Relaxed structures from a DFT study of one HF molecule in amorphous SiO2 of low density

They can include metastable forms, forms that only their symmetry keeps from distorting, and reference structures, such as a clean host or a free molecule. Many lattices were held, and may come from another functional. Learned potentials proposed many of the starting structures, and made any amorphous part.

A cell of the film with one added HF (1 F, 1 H, 72 O and 36 Si atoms), relaxed in r2SCAN+rVV10:
110
Lattice="12.318 -0.1508 -0.2036 -0.1481 12.188 0.2682 -0.2065 0.2695 12.4608" pbc="T T T"
O 3.629 2.752 0.297
O 5.884 11.704 0.314
Si 11.786 1.933 0.432
O 5.239 9.15 0.437
O 9.293 11.203 0.507
Si 12.052 7.132 0.579
O 1.071 2.352 0.73
O 6.129 2.005 0.828
O 10.881 3.187 0.842
O 3.432 11.031 0.817
Si 5.067 3.232 0.865
Si 10.446 4.714 1.014
O 11.815 5.592 1.024
Si 4.274 7.99 1.039
Si 10.822 11.353 1.05
O 11.309 0.663 1.341
O 5.162 6.963 1.877
O 3.229 8.736 2.048
O 0.009 8.116 2.113
Si 2.853 10.319 2.147
O 11.061 10.259 2.213
O 1.257 10.471 2.163
O 4.932 3.703 2.391
O 9.608 4.851 2.38
Si 0.075 9.562 2.785
O 7.554 6.523 2.858
Si 6.008 6.87 3.239
Si 8.414 5.231 3.37
O 7.366 3.991 3.528
O 3.425 10.99 3.498
Si 5.747 4.066 3.734
O 5.426 5.621 4.114
O 5.906 8.245 4.102
O 0.356 9.252 4.338
O 3.538 0.997 4.673
O 9.076 5.64 4.791
O 5.274 3.052 4.873
Si 3.102 11.602 4.961
O 1.563 11.29 5.426
Si 4.293 2.049 5.649
O 9.954 8.067 5.587
Si 6.349 8.501 5.646
Si 0.962 9.798 5.73
Si 8.964 6.794 5.894
O 7.039 9.942 5.877
O 7.419 7.336 6.007
O 4.053 10.819 6.035
O 2.249 8.946 6.304
O 3.189 2.93 6.447
O 9.574 10.542 6.438
O 7.683 0.142 6.627
O 5.192 1.132 6.623
O 4.966 8.418 6.568
O 12.031 9.585 6.552
Si 10.464 9.193 6.668
Si 3.71 9.46 6.857
Si 8.032 10.778 6.866
O 9.426 6.186 7.333
H 4.884 6.868 7.388
Si 6.429 0.675 7.526
F 4.816 6.063 7.882
Si 2.909 3.042 8.034
O 10.167 8.545 8.135
O 3.631 9.705 8.446
O 7.919 10.218 8.386
O 1.9 1.852 8.453
O 6.815 1.935 8.481
O 2.251 4.443 8.533
Si 9.372 7.196 8.603
O 4.331 2.82 8.755
O 5.826 11.621 8.767
O 7.781 7.396 8.873
Si 5.754 2.663 9.475
Si 6.78 10.518 9.498
O 2.18 11.609 9.538
Si 1.609 0.81 9.641
O 0.025 0.457 9.663
Si 3.066 10.308 9.84
O 6.123 9.096 9.909
O 6.319 4.091 9.988
Si 2.382 5.023 10.047
O 10.008 6.682 9.995
O 1.885 6.551 10.194
Si 6.947 7.739 10.215
O 3.914 4.98 10.469
O 9.636 12.265 10.479
O 2.2 9.152 10.566
Si 11.309 0.362 10.672
O 5.904 6.627 10.67
O 5.454 1.724 10.763
O 4.224 10.824 10.85
Si 5.437 5.123 10.891
O 7.411 11.054 10.874
O 2.062 1.445 11.077
O 1.601 4.047 11.091
O 11.303 1.849 11.331
Si 2.041 7.724 11.3
O 8.064 7.83 11.399
Si 9.448 6.996 11.498
Si 8.46 12.043 11.58
O 7.849 1.234 11.715
Si 1.999 2.776 12.032
Si 6.272 1.273 12.082
O 11.53 11.486 12.143
O 0.729 7.729 12.212
O 9.309 5.568 12.267
O 3.306 7.48 12.3
O 10.49 7.922 12.315
Si 4.554 10.894 12.426
O 5.502 4.709 12.454

A cell of the film with one added HF (1 F, 1 H, 72 O and 36 Si atoms), relaxed in r2SCAN+rVV10:
110
Lattice="12.318 -0.1508 -0.2036 -0.1481 12.188 0.2682 -0.2065 0.2695 12.4608" pbc="T T T"
O 3.629 2.777 0.288
O 5.885 11.706 0.328
Si 11.792 1.933 0.438
O 5.243 9.14 0.472
O 9.297 11.209 0.512
Si 12.051 7.126 0.579
O 1.074 2.374 0.73
O 6.124 2.019 0.824
Si 5.071 3.253 0.842
O 3.438 11.024 0.835
O 10.878 3.179 0.851
Si 10.447 4.708 1.013
O 11.814 5.586 1.026
Si 4.266 7.98 1.058
Si 10.827 11.352 1.056
O 11.324 0.66 1.346
O 5.127 6.94 1.92
O 0.002 8.115 2.11
O 3.211 8.725 2.055
Si 2.848 10.311 2.16
O 11.058 10.257 2.218
O 1.253 10.47 2.169
O 4.946 3.754 2.362
O 9.605 4.855 2.376
Si 0.072 9.557 2.79
O 7.53 6.503 2.862
Si 5.998 6.868 3.267
Si 8.416 5.227 3.372
O 7.373 3.979 3.53
O 3.425 10.968 3.515
Si 5.757 4.045 3.718
O 5.901 8.234 4.127
O 5.436 5.601 4.172
O 0.357 9.238 4.34
O 3.524 0.992 4.659
O 5.256 3.031 4.838
O 9.078 5.641 4.788
Si 3.089 11.596 4.97
O 1.544 11.288 5.416
Si 4.282 2.036 5.639
O 9.949 8.073 5.588
Si 6.343 8.501 5.679
Si 0.967 9.79 5.73
Si 8.964 6.797 5.894
O 7.074 9.93 5.876
H 5.111 5.515 6.014
O 7.417 7.322 6.005
O 4.027 10.845 6.069
O 2.254 8.949 6.306
O 3.178 2.913 6.437
O 9.593 10.551 6.45
O 7.685 0.139 6.617
O 5.198 1.134 6.607
O 4.974 8.463 6.571
O 12.039 9.578 6.553
Si 10.472 9.194 6.67
F 5.044 5.285 6.927
Si 3.717 9.46 6.871
Si 8.047 10.779 6.867
O 9.438 6.185 7.327
Si 6.429 0.668 7.513
Si 2.905 3.04 8.024
O 10.186 8.544 8.137
O 7.933 10.233 8.393
O 1.881 1.865 8.455
O 6.812 1.926 8.472
O 2.257 4.453 8.514
O 3.619 9.706 8.463
Si 9.388 7.196 8.597
O 4.316 2.795 8.76
O 5.824 11.618 8.758
O 7.801 7.415 8.859
Si 5.749 2.649 9.463
Si 6.786 10.528 9.498
Si 1.61 0.819 9.644
O 2.199 11.626 9.557
O 0.029 0.452 9.669
O 6.138 9.105 9.912
Si 3.069 10.312 9.854
O 6.317 4.082 9.96
Si 2.381 5.034 10.028
O 10.013 6.67 9.99
O 1.892 6.565 10.186
Si 6.958 7.745 10.195
O 3.924 4.999 10.416
O 9.638 12.272 10.486
O 5.903 6.624 10.601
O 2.193 9.165 10.589
Si 11.313 0.361 10.678
O 5.46 1.722 10.763
Si 5.442 5.124 10.855
O 4.234 10.809 10.87
O 7.408 11.072 10.877
O 2.06 1.461 11.079
O 1.609 4.063 11.081
O 11.313 1.848 11.336
Si 2.044 7.729 11.305
O 8.06 7.808 11.396
Si 9.45 6.982 11.492
Si 8.462 12.053 11.586
O 7.85 1.242 11.73
Si 1.997 2.794 12.027
Si 6.271 1.274 12.086
O 11.53 11.481 12.146
O 0.733 7.715 12.217
O 9.313 5.554 12.262
O 3.313 7.477 12.304
O 10.489 7.91 12.309
O 5.504 4.722 12.42
Si 4.56 10.885 12.446

A cell of the film with one added HF (1 F, 1 H, 72 O and 36 Si atoms), relaxed in r2SCAN+rVV10:
110
Lattice="12.318 -0.1508 -0.2036 -0.1481 12.188 0.2682 -0.2065 0.2695 12.4608" pbc="T T T"
O 3.646 2.755 0.254
O 5.932 11.66 0.251
Si 11.799 1.998 0.412
O 5.212 9.124 0.429
O 9.343 11.23 0.455
Si 12.082 7.155 0.562
O 1.089 2.393 0.696
O 6.119 1.952 0.824
Si 5.078 3.197 0.852
O 10.938 3.266 0.856
O 3.499 11.082 0.886
Si 10.87 11.404 0.994
Si 10.456 4.771 1.098
Si 4.233 7.992 1.065
O 11.781 5.699 1.2
O 11.319 0.716 1.301
O 5.11 6.946 1.897
O 0.324 8.286 1.879
O 3.23 8.78 2.08
O 11.137 10.297 2.13
Si 2.922 10.374 2.219
O 1.342 10.634 2.304
O 4.916 3.664 2.373
O 9.584 4.798 2.443
Si 0.152 9.621 2.731
O 7.501 6.483 2.878
F 10.239 7.732 3.053
Si 5.956 6.827 3.258
Si 8.377 5.207 3.396
O 7.345 3.952 3.52
O 3.553 10.966 3.582
Si 5.731 4.019 3.717
H 10.207 7.911 3.992
O 5.381 5.561 4.115
O 5.85 8.18 4.144
O 0.322 9.198 4.285
O 3.485 0.98 4.709
O 5.291 2.979 4.842
O 8.99 5.589 4.852
Si 3.09 11.578 5.008
O 1.527 11.242 5.366
Si 4.29 2.023 5.643
O 9.907 7.997 5.596
Si 6.273 8.461 5.689
Si 0.937 9.751 5.677
O 7.005 9.899 5.846
Si 8.879 6.733 5.96
O 7.361 7.309 6.079
O 3.971 10.842 6.161
O 2.211 8.916 6.294
O 3.224 2.966 6.42
O 9.535 10.493 6.406
O 11.995 9.539 6.494
O 7.654 0.101 6.605
O 5.176 1.118 6.638
O 4.917 8.439 6.602
Si 10.436 9.163 6.661
Si 7.989 10.733 6.833
Si 3.655 9.429 6.907
O 9.39 6.162 7.392
Si 6.42 0.647 7.522
Si 2.96 3.049 8.007
O 10.158 8.523 8.127
O 1.97 1.846 8.415
O 7.883 10.171 8.352
O 6.843 1.903 8.471
O 2.314 4.456 8.498
O 3.533 9.639 8.502
O 4.392 2.849 8.716
Si 9.363 7.194 8.65
O 5.814 11.605 8.777
O 7.779 7.409 8.923
Si 5.796 2.653 9.462
Si 6.781 10.505 9.492
O 2.116 11.596 9.55
O 0.01 0.579 9.6
Si 1.61 0.837 9.61
Si 2.989 10.292 9.878
O 6.378 4.079 9.977
Si 2.447 5.036 10.012
O 10.005 6.715 10.048
O 6.116 9.105 9.959
O 2.026 6.586 10.094
O 9.798 0.154 10.167
Si 6.95 7.756 10.266
O 3.981 4.951 10.43
Si 11.316 0.465 10.628
O 2.107 9.173 10.648
O 5.46 1.728 10.749
O 5.922 6.612 10.681
O 7.47 11.06 10.829
Si 5.491 5.094 10.899
O 4.158 10.818 10.871
O 2.063 1.478 11.042
O 1.639 4.09 11.06
O 11.296 1.943 11.306
Si 2.013 7.691 11.281
O 8.061 7.859 11.452
Si 8.49 12.072 11.54
Si 9.458 7.046 11.558
O 7.856 1.247 11.687
Si 2.011 2.806 11.998
Si 6.281 1.249 12.06
O 0.635 7.464 12.05
O 11.576 11.581 12.08
O 9.331 5.628 12.342
O 3.233 7.485 12.345
O 10.506 7.984 12.35
Si 4.553 10.881 12.431
O 5.547 4.669 12.454

A cell of the film with one added HF (1 F, 1 H, 72 O and 36 Si atoms), relaxed in r2SCAN+rVV10:
110
Lattice="12.318 -0.1508 -0.2036 -0.1481 12.188 0.2682 -0.2065 0.2695 12.4608" pbc="T T T"
O 3.631 2.753 0.287
O 5.882 11.702 0.319
Si 11.783 1.929 0.435
O 5.223 9.144 0.419
O 9.304 11.204 0.521
Si 12.048 7.137 0.586
O 1.071 2.349 0.724
O 6.135 2.013 0.817
O 10.889 3.191 0.846
O 3.434 11.035 0.828
Si 5.066 3.233 0.857
Si 10.452 4.715 1.01
O 11.816 5.596 1.034
Si 4.267 7.986 1.038
Si 10.831 11.366 1.07
O 11.304 0.677 1.368
O 5.167 6.968 1.877
O 0.014 8.126 2.114
O 3.228 8.736 2.05
Si 2.858 10.321 2.157
O 11.066 10.27 2.234
O 1.263 10.478 2.183
O 4.93 3.704 2.381
O 9.605 4.856 2.371
Si 0.078 9.567 2.792
O 7.554 6.522 2.859
Si 6.008 6.873 3.242
Si 8.412 5.227 3.362
O 7.365 3.985 3.515
O 3.436 10.986 3.509
Si 5.747 4.064 3.723
O 5.427 5.615 4.108
O 5.91 8.239 4.111
O 0.353 9.242 4.345
O 3.53 1.002 4.67
O 9.073 5.625 4.789
O 5.276 3.05 4.863
Si 3.097 11.604 4.967
O 1.551 11.293 5.414
Si 4.295 2.047 5.642
O 9.941 8.057 5.58
Si 6.329 8.485 5.667
Si 0.97 9.798 5.728
Si 8.949 6.783 5.886
O 7.06 9.916 5.883
O 7.41 7.315 6.013
O 4.033 10.842 6.06
O 2.25 8.953 6.311
O 3.2 2.937 6.445
O 9.579 10.542 6.435
O 12.031 9.579 6.547
O 7.684 0.135 6.614
O 5.199 1.138 6.617
O 4.963 8.449 6.566
Si 10.466 9.194 6.629
Si 3.718 9.461 6.866
Si 8.033 10.771 6.864
O 9.433 6.186 7.326
Si 6.436 0.673 7.517
Si 2.915 3.036 8.031
O 10.191 8.54 8.123
O 7.941 10.228 8.394
O 1.914 1.848 8.453
O 6.824 1.936 8.47
O 2.266 4.449 8.52
O 3.625 9.712 8.455
Si 9.371 7.182 8.599
O 4.344 2.83 8.748
O 5.84 11.625 8.766
O 7.79 7.407 8.865
H 10.992 9.304 9.339
Si 5.764 2.653 9.471
Si 6.793 10.527 9.503
O 2.16 11.601 9.542
Si 1.605 0.808 9.642
O 0.019 0.502 9.661
Si 3.059 10.31 9.845
O 6.133 9.105 9.907
O 6.323 4.089 9.979
Si 2.378 5.024 10.041
O 10.019 6.707 9.995
F 11.433 9.717 10.074
O 1.874 6.548 10.195
Si 6.95 7.748 10.208
O 3.925 5.005 10.419
O 9.641 12.255 10.488
O 5.902 6.622 10.616
O 2.225 9.144 10.585
Si 11.315 0.346 10.681
O 5.465 1.719 10.758
O 4.219 10.847 10.848
Si 5.439 5.122 10.881
O 7.416 11.053 10.885
O 2.075 1.44 11.076
O 1.614 4.039 11.082
O 11.287 1.841 11.34
Si 2.032 7.721 11.307
O 8.057 7.815 11.399
Si 9.45 6.997 11.507
Si 8.472 12.038 11.591
O 7.855 1.229 11.722
Si 2 2.767 12.029
Si 6.278 1.267 12.083
O 0.718 7.72 12.212
O 11.555 11.515 12.18
O 9.319 5.556 12.251
O 3.294 7.457 12.313
O 10.471 7.917 12.346
O 5.491 4.717 12.443
Si 4.547 10.897 12.424

A cell of the film with one added HF (1 F, 1 H, 72 O and 36 Si atoms), relaxed in r2SCAN+rVV10:
110
Lattice="12.318 -0.1508 -0.2036 -0.1481 12.188 0.2682 -0.2065 0.2695 12.4608" pbc="T T T"
O 3.6 2.749 0.296
O 5.897 11.688 0.324
Si 11.734 1.945 0.383
O 5.256 9.134 0.439
O 9.298 11.198 0.499
Si 12.041 7.127 0.602
O 1.042 2.369 0.706
O 6.113 1.997 0.832
O 10.841 3.195 0.792
Si 5.044 3.216 0.876
O 3.458 11.023 0.868
Si 10.418 4.723 1.01
O 11.799 5.577 1.014
Si 4.288 7.976 1.041
Si 10.827 11.351 1.039
O 11.298 0.679 1.305
H 1.685 1.475 1.89
O 5.177 6.941 1.87
O 3.244 8.711 2.049
O 1.261 10.392 2.139
O -0.062 8.088 2.159
Si 2.859 10.297 2.183
O 11.071 10.277 2.212
F 2.14 0.851 2.447
O 4.911 3.684 2.4
O 9.607 4.834 2.391
Si 0.065 9.546 2.801
O 7.557 6.513 2.86
Si 6.01 6.864 3.243
Si 8.409 5.221 3.378
O 7.36 3.978 3.518
O 3.423 10.886 3.573
Si 5.742 4.055 3.734
O 5.426 5.609 4.11
O 5.906 8.231 4.106
O 0.341 9.261 4.357
O 3.561 0.982 4.701
O 9.067 5.627 4.8
O 5.281 3.049 4.884
Si 3.082 11.596 4.988
O 1.536 11.303 5.448
O 9.947 8.059 5.595
Si 4.303 2.041 5.659
Si 6.323 8.49 5.663
Si 0.955 9.806 5.748
Si 8.949 6.79 5.898
O 7.047 9.928 5.868
O 7.408 7.326 6.013
O 4.012 10.855 6.11
O 2.237 8.953 6.322
O 3.201 2.937 6.454
O 9.57 10.538 6.453
O 7.679 0.131 6.642
O 4.956 8.453 6.563
O 12.022 9.579 6.57
O 5.203 1.155 6.654
Si 10.457 9.186 6.676
Si 3.706 9.457 6.879
Si 8.022 10.762 6.866
O 9.414 6.177 7.336
Si 6.432 0.667 7.544
Si 2.906 3.045 8.035
O 10.158 8.537 8.143
O 7.901 10.203 8.388
O 1.883 1.87 8.457
O 6.817 1.924 8.51
O 2.265 4.466 8.517
O 3.616 9.676 8.479
Si 9.363 7.188 8.604
O 4.32 2.824 8.777
O 5.815 11.619 8.784
O 7.773 7.389 8.88
Si 5.745 2.646 9.493
Si 6.768 10.51 9.502
O 2.187 11.614 9.533
O 0.015 0.443 9.638
Si 1.597 0.802 9.624
O 6.11 9.092 9.923
Si 3.057 10.303 9.857
O 6.303 4.081 10.001
Si 2.373 5.05 10.034
O 9.996 6.67 9.998
O 1.857 6.567 10.207
Si 6.948 7.746 10.221
O 3.916 5.029 10.425
O 9.623 12.266 10.472
Si 11.3 0.354 10.647
O 2.17 9.168 10.599
O 5.919 6.615 10.667
O 5.436 1.713 10.78
Si 5.429 5.121 10.903
O 4.206 10.823 10.878
O 7.408 11.047 10.875
O 2.034 1.442 11.069
O 1.601 4.055 11.069
O 11.307 1.858 11.282
Si 2.035 7.735 11.324
O 8.066 7.854 11.401
Si 9.443 7.008 11.498
Si 8.452 12.038 11.578
O 7.842 1.231 11.718
Si 1.994 2.783 11.995
Si 6.265 1.259 12.093
O 11.532 11.497 12.128
O 9.274 5.59 12.281
O 3.324 7.473 12.288
O 0.749 7.728 12.273
O 10.501 7.923 12.303
O 5.461 4.699 12.46
Si 4.556 10.881 12.451

A cell of the film with one added HF (1 F, 1 H, 72 O and 36 Si atoms), relaxed in r2SCAN+rVV10:
110
Lattice="12.318 -0.1508 -0.2036 -0.1481 12.188 0.2682 -0.2065 0.2695 12.4608" pbc="T T T"
O 3.638 2.757 0.275
O 5.905 11.714 0.298
Si 11.791 1.967 0.38
O 5.275 9.159 0.435
O 9.324 11.276 0.495
Si 12.071 7.108 0.593
O 1.057 2.434 0.667
O 6.145 2.02 0.802
O 10.838 3.168 0.824
O 3.468 11.038 0.844
Si 5.071 3.235 0.855
Si 10.44 4.709 1.009
O 11.826 5.558 1
Si 4.314 7.992 1.03
Si 10.862 11.351 1.012
O 11.424 0.659 1.325
O 5.201 6.96 1.864
O 3.264 8.724 2.04
Si 2.855 10.301 2.146
O 1.256 10.392 2.066
O -0.046 8.074 2.154
O 11.083 10.272 2.186
O 4.938 3.695 2.38
O 9.629 4.849 2.387
H 0.387 0.784 2.681
Si 0.082 9.542 2.773
O 7.576 6.52 2.861
F 1.181 0.872 3.19
Si 6.029 6.87 3.24
Si 8.427 5.224 3.372
O 7.379 3.98 3.505
O 3.352 10.954 3.528
Si 5.761 4.058 3.719
O 5.442 5.611 4.099
O 5.923 8.235 4.108
O 0.384 9.296 4.329
O 3.563 0.992 4.667
O 9.083 5.616 4.798
O 5.299 3.045 4.863
Si 3.068 11.611 4.981
O 1.555 11.301 5.522
Si 4.313 2.041 5.635
O 9.953 8.051 5.588
Si 6.345 8.484 5.666
Si 0.979 9.796 5.749
Si 8.962 6.779 5.895
O 7.078 9.915 5.873
O 7.42 7.31 6.01
O 4.041 10.838 6.047
O 2.265 8.933 6.298
O 3.212 2.937 6.429
O 9.598 10.533 6.447
O 7.696 0.129 6.621
O 5.211 1.144 6.629
O 4.98 8.451 6.567
O 12.042 9.54 6.557
Si 10.473 9.173 6.669
Si 3.727 9.46 6.854
Si 8.05 10.763 6.862
O 9.433 6.167 7.332
Si 6.448 0.671 7.52
Si 2.93 3.061 8.011
O 10.18 8.528 8.138
O 7.936 10.22 8.39
O 1.92 1.886 8.458
O 6.836 1.935 8.476
O 2.292 4.485 8.487
O 3.624 9.709 8.45
Si 9.386 7.179 8.598
O 4.357 2.859 8.734
O 5.843 11.629 8.775
O 7.799 7.396 8.87
Si 5.771 2.665 9.462
Si 6.796 10.522 9.498
O 2.189 11.624 9.533
O 0.03 0.486 9.625
Si 1.62 0.824 9.625
Si 3.067 10.315 9.838
O 6.14 9.103 9.916
O 6.339 4.091 9.986
Si 2.408 5.059 10.007
O 10.017 6.653 9.989
O 1.887 6.575 10.193
Si 6.979 7.756 10.213
O 3.954 5.051 10.387
O 9.637 12.262 10.438
Si 11.308 0.364 10.627
O 2.188 9.174 10.581
O 5.445 1.73 10.745
O 5.95 6.628 10.658
Si 5.46 5.133 10.883
O 4.223 10.827 10.857
O 7.429 11.052 10.879
O 1.651 4.056 11.034
O 2.053 1.447 11.074
O 11.27 1.844 11.304
Si 2.062 7.741 11.311
O 8.1 7.853 11.392
Si 9.47 6.994 11.49
Si 8.47 12.068 11.553
O 7.851 1.259 11.67
Si 2.016 2.797 11.998
Si 6.277 1.283 12.058
O 11.544 11.489 12.095
O 9.301 5.576 12.273
O 3.355 7.493 12.274
O 0.783 7.723 12.272
O 10.532 7.907 12.292
O 5.485 4.721 12.442
Si 4.571 10.899 12.43
